Relaxed surfaces of RbPd3GeSi (Ima2)

Miller indices refer to the conventional cell with roughly a = 7.0 Å, b = 6.2 Å, c = 10.6 Å. A slab's termination, or an adsorbate's site, needn't be the most stable one. Unless it was free, the lattice is the bulk crystal's, which may come from another functional.

A (110) slab (6 Ge, 18 Pd, 6 Rb and 6 Si atoms), relaxed in r2SCAN with the first 12 atoms held:
36
Lattice="7.0834 0 0 -1.0652 7.0028 0 0 0 28.7279" pbc="T T F"
Pd 3.99 4.492 12.526
Pd -0.389 3.734 13.426
Pd 3.737 0.293 13.517
Rb 7.076 0 13.569
Si 4.611 2.509 13.909
Ge 1.78 4.91 13.881
Pd 2.285 2.509 14.814
Si 2.635 0.21 15.719
Ge -0.164 2.647 15.747
Pd 4.695 1.407 16.111
Rb 4.421 5.153 16.059
Pd 0.672 4.969 16.202
Rb 2.851 3.416 7.582
Pd 0.485 0.463 8.4
Ge 5.24 0.87 8.838
Pd 2.076 6.529 9.139
Pd 6.24 3.08 9.156
Si 0.038 5.376 9.187
Pd 4.765 5.492 9.727
Rb 1.777 2.031 11.095
Si 6.095 4.212 11.194
Ge 3.299 6.702 11.228
Pd 1.17 5.282 11.516
Pd 5.115 2.025 11.637
Pd 0.59 0.599 16.974
Pd 2.085 6.842 17.993
Pd 6.494 3.187 18.101
Ge 5.419 0.804 18.388
Si 0.01 5.545 18.405
Rb 2.81 3.249 18.829
Pd 5.532 6.367 20.051
Si 6.415 4.202 20.434
Pd 5.633 2.029 20.478
Pd 1.138 5.792 20.456
Ge 3.222 6.932 20.729
Rb 1.362 1.599 22.198

A (213) slab (10 Ge, 30 Pd, 10 Rb and 10 Si atoms), relaxed in r2SCAN with the first 24 atoms held:
60
Lattice="7.0834 0 0 -1.8121 13.889 0 0 0 26.7283" pbc="T T F"
Pd 5.041 13.656 11.457
Pd 5.652 6.371 11.857
Pd 4.694 9.104 12.564
Ge 6.413 4.123 12.671
Si 2.958 13.365 12.741
Rb 1.97 1.933 12.761
Pd 1.539 5.525 12.878
Rb 0.949 9.097 12.862
Ge 5.266 11.526 12.883
Pd 0.632 12.47 12.878
Pd 5.305 1.82 12.964
Si 3.592 6.94 12.981
Pd 4.243 4.751 13.764
Pd 3.042 11.355 14.164
Pd 3.896 0.199 14.872
Si 2.16 4.46 15.048
Ge 3.803 9.107 14.978
Rb -0.64 6.917 15.068
Rb 0.151 0.192 15.169
Ge 4.468 2.621 15.19
Pd -0.165 3.565 15.185
Pd -1.072 10.509 15.185
Pd 2.695 6.804 15.272
Si 0.982 11.924 15.288
Rb 4.973 5.44 6.74
Rb 4.167 12.894 6.788
Pd 0.943 5.324 8.115
Ge 2.322 7.339 8.222
Ge 3.075 0.634 8.261
Si 0.137 3.114 8.265
Pd 4.416 8.502 8.288
Si -0.904 10.116 8.335
Pd -0.015 12.254 8.305
Pd 5.224 1.816 8.445
Pd -0.015 7.973 8.556
Pd 0.758 0.995 9.079
Rb 2.663 10.803 9.942
Rb 3.459 4.069 10.147
Pd 0.008 4.24 10.382
Ge 0.872 6.574 10.442
Si 5.531 8.499 10.376
Ge 0.221 13.236 10.483
Pd 4.269 0.374 10.631
Si 6.216 1.969 10.613
Pd 3.263 7.437 10.7
Pd -0.996 10.923 10.657
Pd 1.616 9.724 16.183
Pd 2.313 2.461 16.471
Pd 1.284 5.094 17.146
Pd 4.432 8.55 17.193
Pd 5.244 1.765 17.27
Si -0.59 9.742 17.42
Pd 0.097 12.019 17.404
Ge 3.173 0.32 17.548
Si 0.207 2.959 17.576
Ge 2.273 7.365 17.654
Pd 0.886 0.835 18.202
Pd 0.011 7.728 18.207
Rb 3.582 11.641 18.483
Rb 4.479 4.827 18.63

A (011) slab (4 Ge, 12 Pd, 4 Rb and 4 Si atoms), relaxed in r2SCAN with the first 8 atoms held:
24
Lattice="6.9485 0 0 -3.4742 6.1728 0 0 0 26.2965" pbc="T T F"
Si 5.211 0.279 11.123
Si -1.737 6.139 11.675
Rb 1.737 3.239 13.009
Pd 3.775 0.084 13.054
Pd 6.647 0.084 13.054
Rb -1.737 3.107 13.242
Ge 1.737 0.208 14.619
Ge 1.737 6.105 15.107
Rb -1.737 6.093 7.843
Ge 1.737 3.378 9.546
Ge 5.211 2.794 9.759
Pd 0.321 1.531 10.519
Pd 3.154 1.531 10.519
Pd -0.216 4.71 10.526
Pd 3.69 4.71 10.526
Pd 0.218 1.751 15.79
Pd 3.256 1.751 15.79
Pd -0.328 4.724 15.779
Pd 3.802 4.724 15.779
Si 1.737 3.591 16.471
Si 5.211 2.964 16.786
Pd 0.165 3.266 18.152
Pd 3.309 3.266 18.152
Rb 1.737 0.127 18.622

A (001) slab (4 Ge, 12 Pd, 4 Rb and 4 Si atoms), relaxed in r2SCAN with the first 8 atoms held:
24
Lattice="6.0808 0 0 0 6.9485 0 0 0 26.6442" pbc="T T F"
Ge 5.801 1.737 11.478
Ge 0.28 5.211 11.478
Rb 2.907 1.737 13.322
Rb 3.174 5.211 13.322
Pd 0 0 13.426
Pd 0 3.474 13.426
Si 5.764 1.737 15.19
Si 0.317 5.211 15.19
Rb 0.158 1.737 7.703
Pd 3.077 3.493 8.31
Pd 3.077 6.93 8.31
Si 3.381 1.737 9.839
Si 2.663 5.211 9.87
Pd 1.563 0.317 10.671
Pd 1.563 3.157 10.671
Pd 4.529 3.793 10.657
Pd 4.529 6.63 10.657
Pd 4.592 3.808 15.942
Pd 4.592 6.615 15.942
Pd 1.458 0.334 15.974
Pd 1.458 3.14 15.974
Ge 3.413 1.737 16.714
Ge 2.667 5.211 16.809
Rb 5.837 5.211 18.733

A (213) slab (10 Ge, 30 Pd, 10 Rb and 10 Si atoms), relaxed in r2SCAN with the first 15 atoms held:
60
Lattice="7.0834 0 0 -1.8121 13.889 0 0 0 27.0362" pbc="T T F"
Pd 4.243 4.751 12.165
Pd 3.042 11.355 12.564
Pd 3.896 0.199 13.272
Si 2.16 4.46 13.448
Ge 3.803 9.107 13.378
Rb -0.64 6.917 13.468
Rb 0.151 0.192 13.57
Ge 4.468 2.621 13.591
Pd -0.165 3.565 13.586
Pd -1.072 10.509 13.586
Pd 2.695 6.804 13.672
Si 0.982 11.924 13.689
Pd 1.633 9.735 14.472
Pd 2.244 2.45 14.872
Pd 1.286 5.183 15.579
Rb 3.011 11.06 7.838
Rb 3.768 4.356 7.934
Pd 1.145 1.43 8.134
Ge 0.162 13.075 8.674
Ge 0.89 6.521 8.848
Pd 0.143 4.101 8.916
Si 5.473 8.516 8.865
Si 6.138 1.903 9.005
Pd 4.133 0.395 9.181
Pd -0.997 10.853 9.162
Pd 3.204 7.412 9.271
Pd 5.072 13.642 9.873
Pd 5.758 6.464 10.241
Rb 1.071 9.247 11.047
Pd 4.732 9.189 11.015
Rb 2.073 2.097 11.056
Pd 1.625 5.628 11.146
Ge 6.414 4.171 11.151
Pd 0.655 12.564 11.224
Si 3.013 13.313 11.166
Ge 5.281 11.581 11.337
Pd 5.391 1.817 11.38
Si 3.682 6.97 11.475
Ge 2.92 0.177 15.558
Ge 1.86 7.673 15.833
Si -0.422 9.406 15.762
Pd 5.116 1.558 15.922
Pd 4.371 8.447 15.878
Si 0.211 2.964 15.965
Rb 4.575 5.015 15.963
Pd 0.091 11.731 16.002
Rb 3.755 11.736 16.01
Pd 0.776 0.726 16.833
Pd -0.265 7.368 17.168
Pd 1.738 13.631 17.802
Pd 2.623 6.742 17.899
Pd -1.256 10.017 17.863
Si 5.74 0.62 18.086
Pd 6.437 2.954 18.098
Ge 0.569 5.199 18.184
Si 4.704 7.867 18.27
Ge -0.596 12.457 18.279
Pd 5.391 5.743 18.905
Rb 2.867 2.72 19.16
Rb 1.857 9.896 19.211

A (314) slab (14 Ge, 42 Pd, 14 Rb and 14 Si atoms), relaxed in r2SCAN with the first 29 atoms held:
84
Lattice="7.0834 0 0 2.6612 19.0135 0 0 0 28.1021" pbc="T T F"
Rb 5.423 14.963 11.988
Ge 3.803 10.002 12.401
Pd 6.012 11.419 12.437
Si 8.065 12.836 12.368
Rb 6.444 7.839 12.757
Si 2.16 5.398 13.035
Pd 2.695 7.751 12.973
Pd 7.515 17.362 13.006
Pd 6.918 4.526 13.28
Pd 3.896 1.147 13.377
Ge 4.468 3.59 13.399
Pd 1.633 10.758 13.411
Rb 7.235 1.176 13.673
Ge 8.276 15.229 14.087
Pd 3.402 16.646 14.123
Si 5.455 18.063 14.053
Rb 3.834 13.067 14.442
Pd 2.244 3.576 14.691
Si 6.634 10.625 14.72
Pd 7.168 12.979 14.658
Pd 4.308 9.753 14.965
Pd 1.286 6.374 15.062
Ge 1.858 8.817 15.085
Pd 6.106 15.985 15.096
Rb 4.625 6.403 15.359
Si 7.267 4.277 15.739
Ge 3.005 1.443 15.772
Pd 5.214 2.86 15.808
Rb 8.307 18.294 16.127
Rb 3.666 4.408 7.547
Pd 1.086 1.609 8.085
Ge 7.812 6.615 8.334
Rb 7.47 16.349 8.473
Pd 7.036 4.264 8.604
Pd 2.946 7.492 8.646
Si 6.046 2.099 8.853
Ge 4.623 18.503 8.922
Pd 4.101 0.713 9.297
Rb 8.068 10.07 9.265
Pd 5.68 6.857 9.605
Si 3.044 13.998 9.706
Pd 3.539 16.372 9.72
Ge 5.18 12.309 9.832
Pd 6.882 0.197 10.078
Pd 4.609 9.836 10.116
Pd 7.56 13.122 10.16
Ge 6.379 4.835 10.823
Pd 1.533 6.145 10.78
Si 3.706 7.698 10.759
Rb 2.035 2.713 10.923
Pd 5.366 2.511 11.269
Pd 3.048 12.144 11.334
Si 4.814 0.112 11.401
Pd 5.118 18.347 11.524
Pd 4.189 5.537 11.71
Pd 9.158 14.955 11.691
Ge 2.669 17.362 11.774
Pd 6.759 8.773 16.404
Si 4.084 15.859 16.445
Pd 4.624 18.209 16.377
Pd 8.876 14.951 16.629
Pd 5.704 11.554 16.744
Ge 6.304 14.067 16.702
Pd 0.832 2.196 16.823
Rb 1.865 11.597 17.181
Si 4.639 9.401 17.338
Pd 2.469 8.098 17.444
Ge 7.598 6.613 17.604
Pd 6.376 4.459 17.871
Pd 3.641 1.256 18.032
Si 5.844 2.093 18.129
Pd 4.247 14.022 18.143
Pd 5.331 7.221 18.323
Pd 3.273 16.847 18.404
Ge 1.169 0.287 18.529
Rb 2.903 4.402 18.942
Pd 7.159 13.822 18.921
Pd 4.18 10.929 19.13
Si 2.153 14.884 19.067
Si 3.789 8.599 19.438
Rb 6.457 17.092 19.755
Ge 5.276 12.849 20.142
Rb 7.343 9.632 20.154
Pd 2.822 13.066 20.279

A (101) slab (8 Ge, 24 Pd, 8 Rb and 8 Si atoms), relaxed in r2SCAN with the first 18 atoms held:
48
Lattice="7.0834 0 0 -1.8632 10.9843 0 0 0 26.7877" pbc="T T F"
Pd 2.935 1.972 11.368
Pd 5.545 7.464 11.368
Ge 5.384 1.118 11.769
Ge 0.911 6.61 11.769
Pd 1.483 4.277 12.497
Pd 4.093 9.77 12.497
Rb 5.228 4.396 12.771
Rb 0.755 9.888 12.771
Pd 0.526 1.5 13.003
Pd 3.136 6.993 13.003
Si 2.585 2.489 13.785
Si 5.195 7.981 13.785
Pd 4.639 1.162 14.286
Pd 0.165 6.654 14.286
Ge 2.375 5.294 14.686
Ge 4.985 10.786 14.686
Pd 1.934 0.831 15.415
Pd 4.544 6.323 15.415
Rb -1.497 10.58 7.582
Si 2.074 9.308 7.926
Rb 3.089 5.089 8.03
Ge 3.732 0.689 8.124
Si -0.115 3.157 8.532
Pd 1.987 2.217 8.88
Ge -1.034 6.956 8.865
Pd 3.931 8.108 8.895
Pd 5.124 2.166 9.523
Pd 1.033 7.999 9.594
Pd 0.025 5.04 10.028
Pd 2.646 10.396 10.175
Si 0.58 2.691 10.84
Si 3.106 8.185 11.003
Rb -0.262 3.334 15.782
Rb 2.348 8.827 15.78
Pd 3.396 3.355 15.92
Pd -1.08 8.842 15.941
Si 4.045 1.156 16.653
Si -0.43 6.648 16.657
Pd 6.27 0.253 17.017
Pd 1.797 5.753 17.016
Ge 4.012 4.913 17.838
Ge -0.443 10.416 17.821
Pd 4.815 2.635 18.255
Pd 0.351 8.13 18.256
Pd -0.802 5.368 18.488
Pd 1.825 10.865 18.493
Rb 1.446 2.696 19.24
Rb 4.07 8.191 19.235

A (111) slab (10 Ge, 30 Pd, 10 Rb and 10 Si atoms), relaxed in r2SCAN with the first 21 atoms held:
60
Lattice="9.2335 0 0 4.0046 11.6781 0 0 0 26.2398" pbc="T T F"
Ge 7.13 3.861 11.151
Pd 9.436 4.848 11.225
Ge 9.501 9.865 11.539
Rb 4.612 8.046 11.975
Rb 2.786 2.286 12.16
Si 7.105 0.435 12.58
Pd 2.578 5.553 12.881
Pd 7.275 5.589 12.965
Si 9.525 6.461 13.019
Pd 6.007 2.599 13.161
Pd 8.009 8.438 13.161
Pd 4.127 11.548 13.246
Ge 6.518 10.596 13.256
Pd 8.824 11.583 13.33
Ge 4.884 4.923 13.644
Rb 9.228 3.104 14.08
Rb 11.407 9.022 14.265
Si 6.493 7.171 14.685
Pd 7.195 0.611 14.986
Pd 2.658 0.646 15.07
Si 4.909 1.518 15.124
Rb 8.577 0.236 7.244
Rb 8.714 6.692 8.09
Si 7.213 10.269 8.523
Pd 7.797 3.654 8.881
Pd 3.268 3.856 8.985
Si 5.625 4.659 8.97
Ge 11.855 8.723 8.985
Ge 10.169 3.007 9.147
Pd 3.938 6.579 9.091
Pd 9.446 9.661 9.146
Pd 4.946 9.736 9.197
Pd 1.975 0.746 9.254
Rb 5.401 1.239 9.409
Si 2.44 5.438 10.488
Pd 11.874 10.485 10.814
Pd 8.675 1.629 10.913
Pd 7.258 10.404 10.858
Si 4.88 11.314 10.968
Pd 10.55 7.573 11.115
Pd 4.738 4.796 11.207
Pd 5.454 9.313 15.15
Ge 11.139 5.74 15.263
Pd 8.684 6.644 15.33
Pd 3.294 3.623 15.352
Pd 4.197 6.646 15.451
Ge 4.352 11.63 15.708
Si 1.8 2.337 16.923
Rb 6.574 4.147 16.855
Pd 10.017 4.496 16.976
Pd 6.454 7.416 17.02
Pd 11.129 7.383 17.061
Si 4.121 8.368 17.145
Pd 12.112 10.412 17.176
Pd 8.779 1.612 17.264
Pd 4.096 1.755 17.284
Ge 6.347 0.702 17.383
Ge 8.766 6.802 17.773
Rb 7.333 10.328 18.088
Rb 3.34 5.146 18.982

A (233) slab (14 Ge, 42 Pd, 14 Rb and 14 Si atoms), relaxed in r2SCAN with the first 29 atoms held:
84
Lattice="12.1135 0 0 -3.2386 11.9133 0 0 0 27.0473" pbc="T T F"
Pd 8.815 3.923 11.504
Ge 6.023 8.105 11.53
Si 0.174 0.082 11.616
Pd 2.561 0.609 11.923
Pd 0.423 6.425 12.196
Ge 2.893 6.968 12.669
Si 5.9 10.816 12.697
Pd 6.344 3.251 12.804
Rb -1.624 8.996 12.806
Pd 6.941 0.057 12.955
Rb 0.063 3.194 13.013
Pd 5.322 6.014 12.955
Ge 4.653 1.335 13.103
Pd 4.206 9.067 13.077
Si 7.679 5.226 13.189
Pd 10.066 5.753 13.496
Pd 7.928 11.569 13.769
Ge 1.523 0.198 14.242
Si 4.53 4.046 14.27
Rb 9.12 2.227 14.379
Pd 1.735 8.395 14.377
Pd 2.333 5.201 14.528
Pd 0.714 11.158 14.528
Pd 2.836 2.298 14.649
Rb 7.568 8.338 14.586
Ge 0.045 6.479 14.676
Si 3.07 10.37 14.762
Pd 5.457 10.897 15.069
Pd 6.558 4.8 15.342
Rb 11.574 0.069 7.482
Rb 7.742 5.228 8.042
Si 4.398 7.483 8.111
Pd 3.864 2.195 8.272
Ge 1.865 3.518 8.306
Pd 1.638 11.556 8.325
Pd 2.743 5.781 8.409
Pd 2.073 8.475 8.523
Ge -0.021 9.747 8.506
Si 6.243 1.682 8.642
Pd 8.5 2.194 9.037
Pd 6.451 8.013 9.164
Rb 4.786 10.76 9.175
Ge 8.874 8.543 9.503
Si 2.98 0.473 9.583
Pd 0.331 4.859 9.679
Ge 10.663 3.099 9.764
Pd -0.777 7.627 9.776
Pd 0.797 1.802 9.91
Pd -1.91 10.636 9.931
Si 1.55 6.858 10.128
Pd 3.978 7.452 10.424
Pd 5.069 1.175 10.699
Rb 3.586 4.019 11.043
Si 10.481 5.667 11.044
Pd 10.134 1.015 11.194
Ge 7.513 1.783 11.187
Pd 7.704 10.06 11.18
Pd 8.216 6.76 11.402
Rb 1.522 9.973 11.477
Ge 9.018 5.357 15.695
Si -0.103 9.15 15.887
Pd -2.211 10.405 15.94
Pd 0.396 1.598 15.965
Pd -0.765 4.442 16.107
Pd -1.834 7.389 16.21
Rb 4.516 7.399 16.199
Ge 7.593 11.676 16.2
Si 1.681 3.629 16.303
Pd 4.045 4.166 16.569
Pd 1.96 9.878 16.813
Rb 5.04 1.227 17.304
Pd 8.46 3.596 17.26
Ge 4.261 10.605 17.323
Pd 7.767 6.597 17.381
Pd 8.988 0.697 17.508
Si 10.579 2.499 17.503
Pd 6.828 9.817 17.514
Ge 6.153 4.672 17.785
Si 8.894 8.665 17.774
Pd -0.925 9.188 18.095
Rb 1.493 6.659 18.153
Pd 0.529 3.233 18.293
Rb -2.982 11.84 19.366
Rb 9.856 5.476 19.576

A (102) slab (10 Ge, 30 Pd, 10 Rb and 10 Si atoms), relaxed in r2SCAN with the first 20 atoms held:
60
Lattice="6.0808 0 0 0 17.566 0 0 0 25.8775" pbc="T T F"
Pd 3.04 5.437 11.22
Pd 0 14.22 11.22
Pd 4.5 1.37 11.292
Pd 4.621 10.153 11.292
Si 2.723 2.984 11.552
Si 0.317 11.767 11.552
Rb 0.134 6.875 12.2
Rb 2.907 15.658 12.2
Ge 0.28 1.969 12.866
Ge 2.76 10.752 12.866
Pd 4.5 3.642 13.049
Pd 4.621 12.425 13.049
Pd 3.04 8.186 13.345
Pd 0 16.969 13.345
Pd 1.581 4.119 13.417
Pd 1.46 12.902 13.417
Si 3.358 5.733 13.677
Si 5.764 14.516 13.677
Rb 3.174 0.84 14.325
Rb 5.947 9.623 14.325
Rb 0.151 0.876 7.381
Rb 2.89 9.659 7.381
Ge 2.832 5.213 8.609
Ge 0.209 13.996 8.609
Pd 4.557 7.048 9.031
Pd 4.564 15.831 9.031
Si 3.22 0.253 9.32
Pd 2.96 2.812 9.253
Pd 1.536 7.287 9.264
Si 5.901 9.036 9.32
Pd 0.081 11.595 9.253
Pd 1.504 16.07 9.264
Rb 5.933 4.055 9.735
Rb 3.189 12.838 9.735
Ge 3.296 8.029 10.82
Ge 5.826 16.812 10.82
Pd 1.548 0.919 10.877
Pd 1.493 9.702 10.877
Ge 5.713 4.868 14.809
Ge 3.408 13.651 14.809
Pd 1.581 6.466 15.191
Pd 1.46 15.249 15.191
Pd 0.049 2.439 15.372
Pd 2.992 11.222 15.372
Pd 4.476 6.938 15.601
Pd 4.645 15.721 15.601
Si 2.74 8.551 15.764
Si 0.3 17.334 15.764
Pd 6.057 4.881 17.149
Pd 3.064 13.664 17.149
Pd 4.715 0.556 17.222
Pd 4.406 9.339 17.222
Pd 1.525 0.912 17.338
Ge 0.15 7.531 17.292
Pd 1.515 9.695 17.338
Ge 2.89 16.314 17.292
Si 5.881 2.619 17.721
Si 3.24 11.402 17.721
Rb 3.016 5.123 18.376
Rb 0.024 13.906 18.376

A (031) slab (12 Ge, 36 Pd, 12 Rb and 12 Si atoms), relaxed in r2SCAN with the first 28 atoms held:
72
Lattice="6.9485 0 0 -3.4742 16.4006 0 0 0 27.6667" pbc="T T F"
Rb -1.737 9.45 11.749
Pd 0.301 1.177 11.934
Pd 3.173 1.177 11.934
Rb 1.737 9.4 12.012
Ge 1.737 12.944 12.26
Pd 0.301 6.478 12.81
Pd 3.173 6.478 12.81
Ge -1.737 12.84 12.81
Si 5.211 0.197 12.911
Pd 0 14.806 12.896
Pd 3.474 14.806 12.896
Si 1.737 0.08 13.535
Rb 1.737 3.607 13.741
Pd 0.301 11.735 13.925
Pd 3.173 11.735 13.925
Rb 5.211 3.558 14.004
Ge 5.211 7.101 14.252
Pd 3.775 0.636 14.802
Pd 6.647 0.636 14.802
Ge 1.737 6.997 14.802
Pd 0 8.963 14.888
Pd 3.474 8.963 14.888
Si -1.737 10.755 14.903
Si 1.737 10.638 15.527
Rb 1.737 14.165 15.733
Pd -0.301 5.892 15.917
Pd 3.775 5.892 15.917
Rb -1.737 14.116 15.996
Rb 5.211 4.817 7.666
Pd 0.167 12.44 8.024
Pd 3.308 12.44 8.024
Ge -1.737 8.62 8.599
Ge 1.737 7.82 8.912
Pd 0.347 9.855 8.98
Pd 3.127 9.855 8.98
Si -1.737 11.45 8.998
Pd -0.253 1.996 9.063
Pd 3.728 1.996 9.063
Rb 1.737 15.307 9.423
Si 1.737 11.786 9.606
Rb -1.737 15.285 9.623
Pd -0.327 7.016 9.954
Pd 3.802 7.016 9.954
Ge 1.737 2.566 10.298
Pd -0.328 12.305 10.835
Pd 3.802 12.305 10.835
Ge 5.211 2.26 10.894
Pd -0.21 4.307 10.911
Pd 3.684 4.307 10.911
Si 1.737 5.849 10.904
Si 5.211 6.012 11.628
Ge 1.737 1.174 16.189
Ge 5.211 1.343 16.816
Pd 0.243 3.043 16.843
Pd 3.231 3.043 16.843
Pd -0.32 11.245 16.789
Pd 3.794 11.245 16.789
Si 1.737 5.005 16.956
Si 5.211 4.547 17.434
Pd 0.316 0.075 17.945
Pd 3.158 0.075 17.945
Rb -1.737 8.289 17.971
Ge 1.737 11.737 18.256
Rb 1.737 8.329 18.39
Pd 0.168 5.228 18.651
Pd 3.306 5.228 18.651
Si 1.737 15.671 18.693
Ge -1.737 12.044 18.791
Pd 0.344 13.765 18.78
Pd 3.13 13.765 18.78
Si -1.737 14.81 18.984
Rb 1.737 2.448 20.046

A (112) slab (6 Ge, 18 Pd, 6 Rb and 6 Si atoms), relaxed in r2SCAN with the first 15 atoms held:
36
Lattice="7.0834 0 0 0.798 9.199 0 0 0 26.1187" pbc="T T F"
Ge 3.403 1.202 11.202
Pd 5.853 2.117 11.434
Si 1.095 3.017 11.525
Rb 5.378 5.391 12.16
Pd 1.629 5.23 12.329
Pd 1.178 0.715 12.399
Ge 2.737 7.533 12.622
Pd 4.947 8.839 13.175
Si 6.202 0.984 13.63
Pd 7.304 3.183 13.769
Pd 7.651 7.867 13.839
Rb 3.56 3.102 14.056
Ge 0.793 5.448 14.685
Pd 3.243 6.363 14.917
Si 5.568 7.263 15.008
Rb 1.298 1.9 7.68
Pd 2.364 6.952 8.102
Si 4.442 8.104 8.151
Pd 4.25 1.073 8.956
Pd 4.649 5.767 8.997
Ge 5.394 3.372 9.061
Pd 0.453 4.465 9.803
Si 2.557 5.888 10.165
Pd 3.237 3.617 10.334
Pd 3.601 8.216 10.346
Rb 7.123 8.167 10.294
Pd 5.195 0.258 15.771
Pd 5.676 4.867 15.832
Ge 6.526 2.47 16.09
Pd 1.565 4.002 16.444
Si 3.602 5.053 17.066
Pd 4.329 2.735 17.184
Pd 4.725 7.264 17.176
Rb 1.601 8.415 17.205
Ge 4.071 0.381 17.919
Rb 6.629 4.629 19.062
